Relaxed structures from a DFT study of the intrinsic stacking fault on (111) in a random zinc-blende Ga0.75Al0.25P alloy

They can include metastable forms and reference structures, such as a clean host or a free molecule. Learned potentials proposed many of the starting structures, and made any amorphous part.

The alloy (18 Al, 54 Ga and 72 P atoms), relaxed in r2SCAN:
144
Lattice="11.5812 -6.6864 0 0 13.3728 0 1.9302 1.1144 18.943" pbc="T T T"
Ga 7.721 -2.23 0.383
Al 11.58 -2.229 0.385
Ga 1.931 1.12 0.383
Ga 5.797 1.117 0.386
Ga 9.649 1.115 0.382
Ga 3.867 4.458 0.384
Ga 7.72 4.457 0.383
Al 11.578 4.455 0.386
Ga 1.931 7.799 0.388
Ga 5.794 7.8 0.388
Ga 9.648 7.802 0.385
Al 3.865 11.143 0.389
P 7.72 -2.232 2.747
P 11.579 -2.23 2.75
P 1.928 1.115 2.748
P 5.793 1.113 2.748
P 9.652 1.113 2.745
P 3.863 4.46 2.748
P 7.72 4.458 2.747
P 9.647 7.799 2.749
P 11.577 4.458 2.751
P 1.929 7.802 2.75
P 5.792 7.801 2.751
P 3.863 11.143 2.752
Ga 11.575 -4.462 3.542
Ga 5.796 -1.118 3.543
Ga 9.645 -1.116 3.539
Al 3.86 2.231 3.542
Ga 7.724 2.23 3.536
Ga 11.58 2.229 3.541
Al 1.932 5.573 3.545
Ga 5.794 5.574 3.542
Ga 9.646 5.572 3.543
Ga 3.863 8.914 3.544
Ga 7.72 8.915 3.543
Al 1.928 12.258 3.546
P 11.579 -4.463 5.916
P 5.792 -1.116 5.916
P 9.646 -1.117 5.912
P 3.855 2.233 5.917
P 7.72 2.234 5.91
P 11.586 2.228 5.914
P 1.934 5.576 5.918
P 5.791 5.575 5.916
P 9.648 5.572 5.916
P 3.865 8.915 5.917
P 7.72 8.912 5.917
P 1.934 12.26 5.919
Ga 7.718 -2.235 6.713
Al 11.581 -2.23 6.706
Ga 1.927 1.116 6.718
Al 5.789 1.118 6.707
Al 9.648 1.115 6.705
Ga 3.863 4.463 6.718
Ga 7.717 4.461 6.711
Ga 11.582 4.458 6.706
Ga 1.938 7.805 6.714
Ga 5.792 7.801 6.714
Ga 9.649 7.799 6.712
Ga 3.865 11.14 6.713
P 7.722 -2.23 9.087
P 11.58 -2.225 9.084
P 1.93 1.121 9.089
P 5.789 1.113 9.084
P 9.645 1.11 9.082
P 3.861 4.461 9.089
P 7.714 4.454 9.084
P 11.58 4.456 9.079
P 1.936 7.8 9.086
P 5.794 7.799 9.087
P 9.65 7.805 9.084
P 3.868 11.142 9.085
Ga 11.578 -4.45 9.875
Ga 5.796 -1.115 9.878
Ga 9.649 -1.118 9.879
Ga 3.863 2.233 9.875
Ga 7.715 2.226 9.879
Al 11.578 2.224 9.867
Ga 1.931 5.573 9.876
Ga 5.789 5.573 9.878
Al 9.646 5.571 9.867
Ga 3.867 8.913 9.877
Ga 7.721 8.917 9.876
Al 1.932 12.257 9.866
P 11.579 -4.457 12.239
P 5.795 -1.116 12.239
P 9.652 -1.114 12.24
P 3.863 2.232 12.238
P 7.721 2.228 12.24
P 11.579 2.228 12.234
P 1.93 5.578 12.238
P 5.791 5.575 12.239
P 9.648 5.568 12.235
P 3.863 8.915 12.239
P 7.722 8.913 12.238
P 1.93 12.255 12.234
Ga 9.648 -3.342 13.025
Al 3.861 0 13.024
Ga 7.725 -0.002 13.025
Ga 11.58 0.003 13.027
Al 1.93 3.348 13.023
Ga 5.794 3.348 13.024
Ga 9.649 3.34 13.027
Ga 3.86 6.688 13.025
Ga 7.721 6.684 13.027
Al 11.577 6.683 13.025
Ga 1.928 10.023 13.026
Ga 5.795 10.028 13.022
P 9.652 -3.347 15.388
P 3.857 0.004 15.391
P 7.722 -0.001 15.389
P 11.579 -0.003 15.39
P 1.928 3.345 15.39
P 5.791 3.347 15.387
P 9.648 3.34 15.388
P 3.857 6.687 15.389
P 7.722 6.685 15.391
P 11.579 6.686 15.391
P 1.927 10.027 15.387
P 5.793 10.03 15.387
Ga 7.728 -2.23 16.175
Ga 11.578 -2.23 16.177
Ga 1.923 1.119 16.182
Al 5.791 1.118 16.178
Ga 9.653 1.112 16.175
Ga 3.86 4.458 16.176
Ga 7.723 4.457 16.176
Ga 11.576 4.454 16.175
Ga 1.925 7.8 16.174
Al 5.791 7.801 16.176
Ga 9.652 7.799 16.179
Al 3.859 11.144 16.175
P 7.724 -2.23 18.539
P 11.579 -2.229 18.539
P 1.93 1.117 18.543
P 5.795 1.117 18.543
P 9.653 1.113 18.539
P 3.864 4.462 18.54
P 7.724 4.458 18.539
P 11.578 4.457 18.538
P 1.93 7.802 18.539
P 5.793 7.802 18.542
P 9.651 7.8 18.542
P 3.863 11.143 18.541

The alloy (18 Al, 54 Ga and 72 P atoms), relaxed in r2SCAN:
144
Lattice="11.5812 -6.6864 0 0 13.3728 0 -1.9302 1.1144 18.9429" pbc="T T T"
Al 3.863 -2.229 0.388
Ga 7.72 -2.23 0.384
Ga 1.929 1.12 0.383
Ga 5.796 1.117 0.385
Ga 9.648 1.115 0.383
Al -0.004 4.457 0.385
Ga 3.865 4.459 0.383
Ga 7.718 4.457 0.384
Ga 1.929 7.799 0.389
Ga 5.792 7.801 0.388
Ga 9.647 7.801 0.384
Al -0.005 11.141 0.387
P 7.723 -2.232 2.747
P 1.928 1.116 2.748
P 5.795 1.114 2.747
P 9.653 1.113 2.747
P -0.001 4.458 2.75
P 3.863 4.461 2.747
P 7.721 4.458 2.748
P 9.649 7.798 2.748
P 3.864 -2.23 2.752
P 1.929 7.802 2.752
P 5.792 7.801 2.75
P -0.003 11.143 2.751
Ga 5.796 -1.117 3.539
Ga 9.65 -1.113 3.542
Ga -0.008 2.228 3.543
Al 3.863 2.232 3.539
Ga 7.727 2.229 3.538
Al 1.93 5.573 3.545
Ga 5.794 5.573 3.541
Ga 9.647 5.571 3.544
Ga -0.002 8.915 3.544
Ga 3.863 8.914 3.544
Ga 7.722 8.912 3.541
Al 1.929 12.256 3.546
P 5.789 -1.116 5.913
P 9.652 -1.112 5.915
P -0.006 2.231 5.917
P 3.859 2.236 5.914
P 7.727 2.228 5.912
P 1.931 5.575 5.92
P 5.789 5.572 5.915
P 9.654 5.572 5.916
P 0.004 8.915 5.917
P 3.861 8.912 5.918
P 7.719 8.911 5.914
P 1.93 12.256 5.919
Al 7.72 -2.231 6.707
Al 1.928 1.117 6.71
Al 5.789 1.116 6.706
Ga 9.659 1.116 6.711
Ga -0.001 4.461 6.714
Ga 3.859 4.464 6.718
Ga 7.722 4.458 6.703
Ga 1.931 7.802 6.718
Ga 5.79 7.799 6.711
Ga 9.648 7.8 6.712
Ga 0.001 11.139 6.714
Ga 3.86 11.138 6.714
P 9.65 -5.567 9.085
P 3.862 -2.23 9.087
P 7.721 -2.225 9.084
P 1.926 1.114 9.086
P 5.784 1.11 9.083
P 9.657 1.112 9.084
P -0.002 4.46 9.086
P 3.854 4.455 9.088
P 7.72 4.456 9.078
P 1.933 7.801 9.089
P 5.79 7.805 9.084
P 0.006 11.141 9.086
Ga 7.719 -4.451 9.874
Ga 1.935 -1.115 9.876
Ga 5.789 -1.117 9.88
Ga 9.652 -1.114 9.877
Ga 0 2.234 9.875
Ga 3.854 2.226 9.88
Al 7.719 2.224 9.866
Ga 1.926 5.573 9.876
Al 5.787 5.572 9.868
Al 9.652 5.571 9.867
Ga 0.004 8.912 9.878
Ga 3.861 8.918 9.877
P 7.718 -4.457 12.238
P 1.933 -1.116 12.238
P 5.791 -1.114 12.24
P 9.65 -1.108 12.239
P 0.001 2.232 12.237
P 3.86 2.228 12.241
P 7.719 2.228 12.234
P 1.929 5.575 12.238
P 5.787 5.569 12.235
P 9.65 5.569 12.234
P 0.002 8.915 12.24
P 3.861 8.913 12.238
Ga 5.787 -3.342 13.025
Al 9.65 -3.338 13.023
Al 0 0 13.024
Ga 3.864 -0.002 13.025
Ga 7.72 0.003 13.027
Ga 1.933 3.348 13.024
Ga 5.789 3.34 13.027
Ga 9.648 3.337 13.026
Ga -0.001 6.688 13.026
Ga 3.86 6.684 13.026
Al 7.717 6.683 13.026
Ga 1.935 10.028 13.022
P 9.651 -3.342 15.39
P -0.001 0.003 15.391
P 3.864 -0.001 15.389
P 7.721 -0.003 15.39
P 1.933 3.347 15.387
P 5.79 3.34 15.388
P 9.65 3.341 15.388
P -0.001 6.687 15.39
P 3.864 6.685 15.39
P 7.721 6.686 15.392
P 1.935 10.03 15.387
P 5.794 10.026 15.387
Ga 9.646 -5.567 16.182
Ga 3.869 -2.23 16.174
Ga 7.719 -2.23 16.177
Al 1.932 1.118 16.178
Ga 5.794 1.112 16.175
Ga 9.647 1.114 16.175
Ga 0.001 4.458 16.176
Ga 3.864 4.458 16.175
Ga 7.717 4.454 16.175
Al 1.933 7.801 16.176
Ga 5.793 7.799 16.179
Al 0.001 11.144 16.176
P 9.649 -5.57 18.543
P 3.862 -2.23 18.539
P 7.717 -2.229 18.539
P 1.932 1.118 18.543
P 5.791 1.113 18.538
P 9.649 1.116 18.54
P 0.001 4.462 18.54
P 3.861 4.459 18.539
P 7.715 4.457 18.539
P 1.93 7.802 18.542
P 5.788 7.8 18.542
P 0 11.143 18.542

The alloy (18 Al, 54 Ga and 72 P atoms), relaxed in r2SCAN:
144
Lattice="11.5812 -6.6864 0 0 13.3728 0 0 -2.2288 18.9431" pbc="T T T"
Ga 9.648 -5.572 0.384
Al 3.864 -2.231 0.388
Ga 7.72 -2.231 0.382
Al 11.578 -2.231 0.384
Ga 1.93 1.119 0.383
Ga 5.796 1.116 0.385
Ga 9.648 1.114 0.384
Ga 3.866 4.457 0.385
Ga 7.719 4.456 0.384
Al 11.578 4.453 0.386
Ga 1.93 7.798 0.388
Ga 5.793 7.799 0.387
P 9.649 -5.574 2.748
P 7.722 -2.23 2.745
P 11.58 -2.228 2.749
P 1.929 1.117 2.748
P 5.794 1.116 2.748
P 9.652 1.114 2.748
P 3.863 4.46 2.749
P 7.72 4.457 2.748
P 5.792 7.8 2.749
P 3.863 -2.229 2.752
P 11.578 4.457 2.75
P 1.929 7.802 2.751
Ga 7.72 -4.458 3.538
Ga 11.578 -4.457 3.542
Al 1.927 -1.113 3.546
Ga 5.797 -1.113 3.539
Ga 9.649 -1.113 3.541
Al 3.863 2.231 3.542
Ga 7.724 2.229 3.541
Ga 11.579 2.229 3.544
Al 1.931 5.573 3.545
Ga 5.794 5.573 3.542
Ga 9.647 5.569 3.542
Ga 3.862 8.912 3.543
P 7.716 -4.46 5.911
P 1.924 -1.109 5.92
P 5.791 -1.108 5.912
P 9.655 -1.115 5.913
P 0 2.231 5.916
P 3.861 2.233 5.919
P 7.72 2.229 5.914
P 1.935 5.572 5.919
P 5.79 5.569 5.917
P 9.649 5.567 5.915
P 0.004 8.915 5.917
P 3.86 8.913 5.916
Al 9.649 -5.574 6.706
Al 3.859 -2.226 6.707
Al 7.718 -2.229 6.706
Ga 1.93 1.122 6.718
Ga 5.789 1.118 6.714
Ga 9.653 1.115 6.703
Ga 0.007 4.46 6.712
Ga 3.863 4.459 6.721
Ga 7.719 4.456 6.711
Ga 11.578 4.457 6.714
Ga 1.934 7.798 6.715
Ga 5.788 7.795 6.712
P 9.651 -5.569 9.083
P 3.859 -2.23 9.084
P 7.714 -2.234 9.083
P 1.929 1.118 9.089
P 5.784 1.111 9.086
P 9.65 1.113 9.078
P 0.005 4.455 9.085
P 3.864 4.457 9.091
P 7.72 4.461 9.084
P 1.937 7.799 9.087
P 5.791 7.799 9.086
P 0 11.149 9.087
Ga 7.719 -4.462 9.879
Ga 1.932 -1.11 9.873
Ga 5.785 -1.118 9.88
Al 9.648 -1.119 9.866
Ga 0 2.23 9.878
Ga 3.858 2.229 9.878
Al 7.717 2.227 9.867
Ga 1.935 5.569 9.877
Ga 5.792 5.574 9.877
Ga 9.649 5.578 9.874
Al 0.001 8.914 9.867
Ga 3.866 8.914 9.877
P 7.722 -4.458 12.24
P 1.932 -1.112 12.236
P 5.79 -1.116 12.241
P 9.649 -1.116 12.234
P 0 2.234 12.239
P 3.86 2.231 12.239
P 7.717 2.224 12.235
P 1.932 5.571 12.239
P 5.792 5.569 12.238
P 9.649 5.572 12.238
P -0.001 8.911 12.235
P 3.864 8.913 12.239
Ga 5.794 -3.345 13.025
Ga 9.65 -3.34 13.027
Al -0.001 0.004 13.023
Ga 3.863 0.004 13.024
Ga 7.719 -0.004 13.028
Ga 11.579 -0.007 13.026
Ga 1.929 3.345 13.026
Ga 5.791 3.341 13.027
Al 9.647 3.34 13.026
Ga 3.865 6.685 13.022
Ga 7.718 6.688 13.025
Al 1.93 10.029 13.024
P 5.793 -3.341 15.389
P 9.65 -3.344 15.39
P -0.001 0.003 15.39
P 3.862 0.006 15.387
P 7.719 -0.001 15.389
P 11.579 0 15.388
P 1.928 3.346 15.39
P 5.793 3.344 15.391
P 9.65 3.344 15.392
P 3.864 6.689 15.386
P 7.723 6.684 15.387
P 1.928 10.035 15.391
Ga 9.648 -5.572 16.176
Al 3.861 -2.224 16.178
Ga 7.724 -2.229 16.175
Ga 11.576 -2.228 16.175
Ga 1.93 1.117 16.176
Ga 5.793 1.116 16.176
Ga 9.646 1.112 16.175
Al 3.862 4.459 16.176
Ga 7.722 4.457 16.179
Ga 11.576 4.464 16.182
Al 1.93 7.802 16.175
Ga 5.799 7.801 16.174
P 9.648 -5.574 18.538
P 3.864 -2.227 18.543
P 7.722 -2.232 18.539
P 1.933 1.117 18.54
P 5.792 1.114 18.539
P 9.646 1.111 18.539
P -0.001 4.457 18.54
P 3.862 4.457 18.542
P 7.72 4.454 18.542
P 1.931 7.798 18.541
P 5.793 7.798 18.539
P -0.001 11.144 18.543

The alloy (18 Al, 54 Ga and 72 P atoms), relaxed in r2SCAN:
144
Lattice="11.5812 -6.6864 0 0 13.3728 0 -1.9302 1.1144 18.9424" pbc="T T T"
Ga 9.649 -5.572 0.388
Al 3.864 -2.231 0.39
Ga 7.722 -2.231 0.387
Ga 1.931 1.118 0.384
Ga 5.796 1.116 0.389
Ga 9.649 1.115 0.386
Al -0.001 4.456 0.387
Ga 3.866 4.457 0.385
Ga 7.719 4.457 0.387
Ga 1.931 7.798 0.392
Ga 5.794 7.8 0.389
Al -0.003 11.14 0.388
P 1.928 1.115 2.75
P 3.862 4.461 2.749
P 3.862 -2.229 2.755
P 7.722 -2.23 2.75
P 5.793 1.114 2.752
P 9.65 1.116 2.75
P -0.003 4.457 2.752
P 7.719 4.459 2.75
P 1.928 7.803 2.755
P 5.791 7.802 2.752
P 9.647 7.801 2.752
P -0.007 11.143 2.753
Ga 7.718 -4.457 3.538
Ga 5.795 -1.117 3.538
Ga 9.649 -1.112 3.537
Ga -0.004 2.227 3.539
Al 3.861 2.232 3.537
Ga 7.723 2.231 3.537
Al 1.929 5.573 3.541
Ga 5.793 5.574 3.537
Ga 9.646 5.573 3.541
Ga -0.003 8.915 3.541
Ga 3.862 8.914 3.541
Al 1.925 12.256 3.542
P 7.721 -4.458 5.901
P 5.792 -1.116 5.902
P 9.655 -1.112 5.901
P 0.002 2.227 5.903
P 3.861 2.229 5.903
P 7.721 2.231 5.9
P 1.932 5.572 5.906
P 5.79 5.574 5.901
P 9.65 5.574 5.902
P 0.002 8.914 5.904
P 3.859 8.913 5.904
P 1.929 12.256 5.906
Al 9.653 -3.343 6.695
Ga 0 -0.001 6.697
Al 3.86 -0.002 6.701
Al 7.723 -0.002 6.696
Ga 1.931 3.344 6.7
Ga 5.79 3.347 6.693
Ga 9.654 3.344 6.691
Ga 0.004 6.688 6.699
Ga 3.86 6.688 6.698
Ga 7.718 6.687 6.691
Ga 1.929 10.027 6.699
Ga 5.789 10.026 6.695
P 9.653 -3.342 9.071
P 0.006 0.003 9.07
P 3.863 -0.002 9.075
P 7.721 -0.008 9.071
P 1.931 3.345 9.073
P 5.788 3.342 9.067
P 9.654 3.34 9.066
P -0.001 6.686 9.072
P 3.855 6.69 9.07
P 7.72 6.69 9.065
P 1.931 10.03 9.072
P 5.788 10.03 9.07
Ga 7.719 -4.452 9.864
Ga 1.935 -1.115 9.868
Ga 5.791 -1.119 9.872
Ga 9.653 -1.114 9.871
Ga 0.004 2.232 9.865
Ga 3.858 2.227 9.869
Al 7.721 2.223 9.859
Ga 1.928 5.574 9.866
Al 5.785 5.573 9.859
Al 9.654 5.573 9.857
Ga 0.004 8.913 9.867
Ga 3.859 8.917 9.866
P 1.936 -1.117 12.24
P 5.793 -1.115 12.243
P 9.65 -1.107 12.241
P 0.005 2.232 12.237
P 3.861 2.227 12.241
P 7.717 2.228 12.237
P 1.929 5.576 12.239
P 5.783 5.567 12.236
P 9.65 5.567 12.234
P 0.001 8.916 12.24
P 3.86 8.913 12.239
P 7.716 8.916 12.237
Al 9.651 -3.339 13.02
Al 0.001 -0.001 13.022
Ga 3.865 -0.002 13.029
Ga 7.72 0.004 13.033
Ga 1.935 3.349 13.028
Ga 5.788 3.34 13.033
Ga 9.648 3.336 13.03
Ga -0.001 6.689 13.03
Ga 3.858 6.685 13.031
Al 7.715 6.683 13.022
Ga 1.934 10.028 13.026
Ga 5.786 10.03 13.03
P 9.649 -3.342 15.388
P -0.003 0.004 15.39
P 3.863 0 15.392
P 7.72 -0.002 15.395
P 1.932 3.348 15.39
P 5.788 3.341 15.393
P 9.648 3.342 15.391
P -0.003 6.688 15.393
P 3.862 6.686 15.394
P 7.719 6.687 15.39
P 1.933 10.032 15.389
P 5.792 10.026 15.391
Ga 9.645 -5.567 16.182
Ga 3.868 -2.23 16.177
Ga 7.719 -2.231 16.179
Al 1.93 1.118 16.179
Ga 5.793 1.113 16.18
Ga 9.646 1.115 16.179
Ga -0.001 4.458 16.177
Ga 3.863 4.458 16.179
Ga 7.715 4.456 16.178
Al 1.931 7.802 16.178
Ga 5.793 7.799 16.181
Al -0.001 11.145 16.177
P 9.651 -5.571 18.544
P 3.864 -2.231 18.541
P 7.72 -2.231 18.541
P 1.934 1.115 18.545
P 5.792 1.112 18.543
P 9.651 1.114 18.543
P 0.004 4.46 18.54
P 3.863 4.457 18.542
P 7.717 4.456 18.54
P 1.933 7.801 18.544
P 5.791 7.799 18.544
P 0.002 11.142 18.543

The alloy (18 Al, 54 Ga and 72 P atoms), relaxed in r2SCAN:
144
Lattice="11.5812 -6.6864 0 0 13.3728 0 0 -2.2288 18.9427" pbc="T T T"
Ga 9.648 -5.571 0.387
Al 3.863 -2.229 0.391
Ga 7.721 -2.23 0.387
Al 11.579 -2.229 0.387
Ga 1.93 1.12 0.385
Ga 5.796 1.117 0.39
Ga 9.648 1.116 0.385
Ga 3.865 4.459 0.386
Ga 7.719 4.458 0.386
Al 11.577 4.456 0.387
Ga 1.929 7.8 0.391
Ga 5.793 7.801 0.39
P 1.93 1.114 2.75
P 9.651 1.113 2.749
P 7.72 4.458 2.749
P 9.648 -5.574 2.751
P 3.863 -2.231 2.755
P 7.722 -2.232 2.75
P 11.58 -2.231 2.752
P 5.795 1.112 2.753
P 3.864 4.459 2.75
P 11.575 4.456 2.752
P 1.929 7.801 2.755
P 5.792 7.8 2.752
Ga 7.719 -4.46 3.538
Ga 11.578 -4.461 3.539
Al 1.926 -1.117 3.542
Ga 5.796 -1.119 3.538
Ga 9.649 -1.114 3.537
Al 3.862 2.231 3.538
Ga 7.724 2.23 3.536
Ga 11.578 2.228 3.54
Al 1.931 5.571 3.541
Ga 5.795 5.573 3.539
Ga 9.647 5.572 3.54
Ga 3.862 8.913 3.541
P 7.719 -4.459 5.901
P 1.929 -1.113 5.906
P 5.792 -1.116 5.903
P 9.654 -1.114 5.9
P 0.003 2.226 5.903
P 3.862 2.231 5.904
P 7.72 2.233 5.9
P 1.934 5.573 5.906
P 5.789 5.576 5.902
P 9.648 5.576 5.902
P 0 8.915 5.901
P 3.859 8.913 5.904
Ga 11.579 -6.688 6.697
Ga 5.788 -3.347 6.695
Al 9.652 -3.347 6.695
Al 3.86 0 6.701
Al 7.722 0.001 6.694
Ga 1.931 3.344 6.7
Ga 9.651 3.348 6.689
Ga 5.791 3.352 6.695
Ga 0.005 6.687 6.694
Ga 3.861 6.688 6.701
Ga 7.718 6.686 6.696
Ga 1.93 10.029 6.695
P 9.651 -3.352 9.07
P 5.792 -3.344 9.07
P 0.002 0 9.07
P 3.863 0.003 9.075
P 7.718 -0.003 9.069
P 1.93 3.341 9.073
P 5.786 3.349 9.068
P 9.65 3.347 9.063
P 0.002 6.683 9.068
P 3.861 6.688 9.073
P 7.717 6.687 9.07
P 1.936 10.032 9.068
Ga 7.719 -4.461 9.869
Ga 1.934 -1.111 9.864
Ga 5.787 -1.119 9.873
Al 9.65 -1.122 9.862
Ga 0.002 2.227 9.868
Ga 3.86 2.233 9.87
Al 7.716 2.23 9.859
Ga 1.934 5.57 9.867
Ga 5.788 5.575 9.868
Ga 9.649 5.578 9.861
Al 0.003 8.916 9.857
Ga 3.865 8.916 9.866
P 7.723 -4.458 12.241
P 1.935 -1.112 12.236
P 5.792 -1.119 12.244
P 9.648 -1.117 12.239
P 0 2.235 12.24
P 3.86 2.233 12.241
P 7.713 2.224 12.236
P 1.932 5.572 12.24
P 5.79 5.57 12.24
P 9.647 5.574 12.236
P -0.001 8.91 12.233
P 3.867 8.913 12.238
Ga 5.795 -3.347 13.031
Ga 9.65 -3.341 13.033
Al 0 0.004 13.02
Ga 3.865 0.005 13.027
Ga 7.719 -0.003 13.033
Ga 11.578 -0.008 13.03
Ga 1.929 3.346 13.03
Ga 5.79 3.342 13.033
Al 9.646 3.34 13.021
Ga 3.864 6.685 13.026
Ga 7.717 6.687 13.029
Al 1.931 10.028 13.022
P 11.58 -6.685 15.388
P 5.794 -3.344 15.394
P 9.65 -3.346 15.394
P 3.862 0.004 15.39
P 7.718 -0.003 15.393
P 11.579 -0.002 15.391
P 1.927 3.344 15.393
P 5.793 3.342 15.395
P 9.65 3.343 15.389
P 3.864 6.688 15.389
P 7.723 6.683 15.39
P 1.928 10.033 15.389
Ga 9.65 -5.574 16.179
Al 3.86 -2.226 16.18
Ga 7.724 -2.23 16.18
Ga 11.576 -2.229 16.178
Ga 1.929 1.115 16.177
Ga 5.793 1.115 16.179
Ga 9.646 1.113 16.176
Al 3.861 4.459 16.179
Ga 7.723 4.455 16.181
Ga 11.575 4.462 16.181
Al 1.93 7.802 16.177
Ga 5.799 7.799 16.178
P 9.649 -5.572 18.542
P 3.864 -2.225 18.545
P 7.721 -2.23 18.543
P 11.58 -2.227 18.543
P 1.933 1.119 18.541
P 5.792 1.116 18.542
P 9.646 1.115 18.539
P 3.861 4.46 18.544
P 7.72 4.458 18.544
P 1.931 7.801 18.543
P 5.793 7.8 18.542
P -0.001 11.147 18.543

The alloy (18 Al, 54 Ga and 72 P atoms), relaxed in r2SCAN:
144
Lattice="11.5812 -6.6864 0 0 13.3728 0 1.9302 1.1144 18.9424" pbc="T T T"
Ga 7.72 -2.231 0.387
Al 11.578 -2.231 0.387
Ga 1.929 1.119 0.384
Ga 5.794 1.116 0.389
Ga 9.647 1.115 0.387
Ga 3.864 4.457 0.385
Ga 7.718 4.457 0.387
Al 11.576 4.454 0.388
Ga 1.929 7.799 0.391
Ga 5.792 7.799 0.389
Ga 9.647 7.801 0.387
Al 3.862 11.142 0.39
P 7.724 -2.23 2.75
P 1.93 1.116 2.75
P 3.865 4.461 2.749
P 11.581 -2.228 2.752
P 5.795 1.113 2.753
P 9.652 1.115 2.75
P 7.722 4.459 2.75
P 11.577 4.457 2.753
P 1.93 7.804 2.754
P 5.793 7.801 2.752
P 9.649 7.801 2.752
P 3.864 11.143 2.755
Ga 11.579 -4.459 3.539
Ga 5.797 -1.118 3.538
Ga 9.65 -1.112 3.537
Al 3.863 2.232 3.538
Ga 7.723 2.231 3.537
Ga 11.579 2.229 3.54
Al 1.932 5.573 3.541
Ga 5.795 5.574 3.538
Ga 9.647 5.573 3.541
Ga 3.864 8.914 3.541
Ga 7.72 8.915 3.538
Al 1.927 12.256 3.541
P 11.582 -4.459 5.903
P 5.792 -1.116 5.902
P 9.653 -1.113 5.901
P 3.862 2.231 5.904
P 7.719 2.231 5.901
P 11.58 2.227 5.902
P 1.933 5.573 5.906
P 5.789 5.573 5.902
P 9.647 5.574 5.902
P 3.86 8.911 5.904
P 7.72 8.914 5.901
P 1.928 12.257 5.905
Al 9.651 -3.343 6.696
Al 3.861 0 6.7
Al 7.723 0.001 6.697
Ga 11.584 -0.001 6.696
Ga 1.931 3.344 6.699
Ga 5.792 3.349 6.697
Ga 9.649 3.344 6.691
Ga 3.862 6.686 6.7
Ga 7.715 6.687 6.694
Ga 11.578 6.686 6.694
Ga 1.93 10.025 6.694
Ga 5.789 10.025 6.695
P 9.648 -3.342 9.072
P 3.869 0.003 9.073
P 7.724 -0.001 9.073
P 11.58 -0.007 9.069
P 1.931 3.343 9.071
P 5.793 3.348 9.071
P 9.647 3.341 9.066
P 3.861 6.685 9.072
P 7.714 6.691 9.068
P 11.58 6.689 9.068
P 1.933 10.026 9.068
P 5.791 10.03 9.071
Ga 11.579 -4.453 9.865
Ga 5.798 -1.116 9.871
Ga 9.652 -1.117 9.872
Ga 3.865 2.234 9.864
Ga 7.718 2.228 9.869
Al 11.58 2.224 9.858
Ga 1.931 5.572 9.864
Ga 5.789 5.575 9.868
Al 9.644 5.573 9.858
Ga 3.865 8.913 9.867
Ga 7.718 8.916 9.868
Al 1.935 12.259 9.858
P 11.578 -4.456 12.238
P 5.798 -1.117 12.242
P 9.654 -1.114 12.243
P 3.866 2.233 12.237
P 7.721 2.227 12.241
P 11.577 2.227 12.236
P 1.929 5.58 12.237
P 5.79 5.576 12.24
P 9.643 5.567 12.236
P 3.862 8.916 12.24
P 7.72 8.912 12.24
P 1.929 12.252 12.235
Ga 9.647 -3.342 13.029
Al 3.862 -0.001 13.021
Ga 7.727 -0.002 13.03
Ga 11.581 0.003 13.033
Al 1.931 3.349 13.02
Ga 5.796 3.349 13.028
Ga 9.649 3.34 13.032
Ga 3.859 6.689 13.029
Ga 7.719 6.685 13.032
Al 11.576 6.682 13.022
Ga 1.927 10.021 13.03
Ga 5.795 10.027 13.027
P 9.654 -3.347 15.39
P 3.858 0.005 15.389
P 7.725 0.001 15.393
P 11.581 -0.002 15.395
P 1.929 3.345 15.388
P 5.793 3.348 15.39
P 9.649 3.341 15.393
P 3.858 6.688 15.392
P 7.724 6.686 15.394
P 11.58 6.686 15.39
P 1.928 10.028 15.391
P 5.794 10.031 15.39
Ga 7.729 -2.23 16.177
Ga 11.58 -2.231 16.179
Ga 1.924 1.12 16.181
Al 5.791 1.118 16.179
Ga 9.654 1.113 16.18
Ga 3.86 4.458 16.177
Ga 7.724 4.458 16.179
Ga 11.576 4.456 16.177
Ga 1.926 7.801 16.179
Al 5.792 7.801 16.178
Ga 9.653 7.799 16.182
Al 3.86 11.146 16.176
P 7.722 -2.231 18.541
P 11.578 -2.23 18.541
P 1.928 1.115 18.543
P 5.792 1.115 18.545
P 9.65 1.112 18.543
P 3.861 4.46 18.54
P 7.721 4.457 18.542
P 11.575 4.456 18.54
P 1.928 7.801 18.543
P 5.79 7.8 18.544
P 9.649 7.799 18.544
P 3.859 11.142 18.543
